Relaxed surfaces of RbGaTe2 (I4/mcm)

Miller indices refer to the conventional cell with roughly a = 8.7 Å, c = 7.0 Å. A slab's termination, or an adsorbate's site, needn't be the most stable one. Unless it was free, the lattice is the bulk crystal's, which may come from another functional.

A (110) slab (6 Ga, 6 Rb and 12 Te atoms), relaxed in r2SCAN+rVV10:
24
Lattice="7.0187 0 0 3.5093 6.1843 0 0 0 34.453" pbc="T T F"
Rb 1.755 0 8.222
Te 7.019 3.092 9.052
Te 3.522 1.111 11.047
Te 3.496 5.073 11.047
Ga 1.755 3.091 11.055
Ga 5.264 3.093 11.055
Te 7.019 3.092 13.04
Rb 1.755 0 14.129
Rb 5.264 0 14.14
Te 3.509 3.092 15.236
Te 7.02 1.102 17.226
Ga 5.265 3.091 17.226
Ga 8.773 3.093 17.226
Te 7.017 5.083 17.226
Te 3.509 3.092 19.217
Rb 1.755 0 20.324
Rb 5.264 0 20.313
Te 7.019 3.092 21.413
Te 3.522 1.111 23.406
Ga 1.755 3.091 23.398
Ga 5.264 3.093 23.398
Te 3.496 5.073 23.406
Te 7.019 3.092 25.401
Rb 1.755 0 26.231

A (100) slab (6 Ga, 6 Rb and 12 Te atoms), relaxed in r2SCAN+rVV10:
24
Lattice="7.0187 0 0 0 8.746 0 0 0 27.4629" pbc="T T F"
Te 0 1.375 7.924
Te 3.509 7.371 7.924
Ga 1.755 0 9.33
Ga 5.264 0 9.33
Rb 1.755 4.373 9.405
Rb 5.264 4.373 9.405
Te 3.509 1.427 10.753
Te 0 7.319 10.753
Te 0 2.961 12.327
Te 3.509 5.785 12.327
Rb 1.755 0 13.731
Rb 5.264 0 13.731
Ga 1.755 4.373 13.731
Ga 5.264 4.373 13.731
Te 3.509 2.961 15.136
Te 0 5.785 15.136
Te 0 1.427 16.71
Te 3.509 7.319 16.71
Ga 1.755 0 18.133
Ga 5.264 0 18.133
Rb 1.755 4.373 18.058
Rb 5.264 4.373 18.058
Te 3.509 1.375 19.539
Te 0 7.371 19.539

A (211) slab (6 Ga, 6 Rb and 12 Te atoms), relaxed in r2SCAN+rVV10:
24
Lattice="7.1106 0 0 1.9148 11.0493 0 0 0 24.4415" pbc="T T F"
Rb 3.035 9.468 7.804
Te 6.277 4.783 8.238
Te 2.639 1.826 8.509
Ga 1.599 4.069 8.621
Te 6.433 9.189 8.89
Te 2.684 6.284 9.416
Rb 6.246 1.236 9.618
Ga 7.191 6.796 9.688
Rb 4.479 3.737 11.328
Ga 5.512 9.341 11.397
Te 2.896 9.748 11.611
Te 6.348 6.946 12.182
Te 0.946 3.172 12.259
Te 4.398 0.369 12.83
Ga 1.781 0.776 13.045
Rb 2.815 6.381 13.114
Ga 7.213 3.321 14.754
Rb 8.158 8.881 14.824
Te 4.61 3.833 15.026
Te 0.861 0.928 15.552
Ga 5.694 6.048 15.82
Te 4.655 8.291 15.932
Te 1.017 5.334 16.203
Rb 4.258 0.649 16.637

A (301) slab (8 Ga, 8 Rb and 16 Te atoms), relaxed in r2SCAN+rVV10:
32
Lattice="8.746 0 0 4.373 11.4001 0 0 0 26.5783" pbc="T T F"
Te 5.766 0.565 7.964
Rb 4.239 9.144 8.412
Te 9.877 7.537 8.989
Ga 9.19 9.889 9.139
Te 2.975 3.845 9.23
Rb 8.739 1.528 9.908
Ga 4.323 1.707 9.902
Te 7.28 10.912 10.565
Te 5.792 6.975 10.715
Ga 4.309 4.863 11.27
Rb 8.765 4.869 11.266
Te 5.775 2.715 11.872
Te 11.739 10.24 11.959
Ga 4.376 8.071 12.646
Rb 8.755 8.099 12.597
Te 1.439 2.114 13.295
Te 2.934 5.931 13.283
Ga 4.37 11.374 13.933
Rb 8.737 11.346 13.981
Te 5.753 9.205 14.619
Te 7.344 5.33 14.706
Rb 4.353 3.177 15.312
Ga 8.81 3.182 15.308
Te 7.327 1.07 15.863
Te 10.212 8.534 16.013
Ga 8.796 6.338 16.676
Rb 4.38 6.517 16.671
Te 10.144 4.2 17.348
Ga 8.302 9.556 17.439
Te 3.242 0.508 17.589
Rb 4.507 10.301 18.166
Te 7.353 7.48 18.614

A (110) slab (8 Ga, 8 Rb and 16 Te atoms), relaxed in r2SCAN+rVV10 with the first 12 atoms held:
32
Lattice="7.0187 0 0 3.5093 6.1843 0 0 0 40.6373" pbc="T T F"
Te 7.019 1.1 17.226
Ga 1.755 3.092 17.226
Ga 5.264 3.092 17.226
Te 7.019 5.084 17.226
Te 3.509 3.092 19.218
Rb 1.755 0 20.319
Rb 5.264 0 20.319
Te 7.019 3.092 21.419
Te 3.509 1.1 23.411
Ga 1.755 3.092 23.411
Ga 5.264 3.092 23.411
Te 3.509 5.084 23.411
Rb 1.755 0 8.222
Te 7.019 3.092 9.052
Te 3.522 1.111 11.047
Te 3.496 5.073 11.047
Ga 1.755 3.091 11.055
Ga 5.264 3.093 11.055
Te 7.019 3.092 13.04
Rb 1.755 0 14.129
Rb 5.264 0 14.14
Te 3.509 3.092 15.236
Te 7.019 3.092 25.401
Rb 1.755 0 26.497
Rb 5.264 0 26.509
Te 3.509 3.092 27.597
Te 7.032 1.111 29.59
Ga 5.264 3.091 29.582
Ga 8.773 3.093 29.582
Te 7.006 5.073 29.59
Te 3.509 3.092 31.585
Rb 5.264 0 32.416
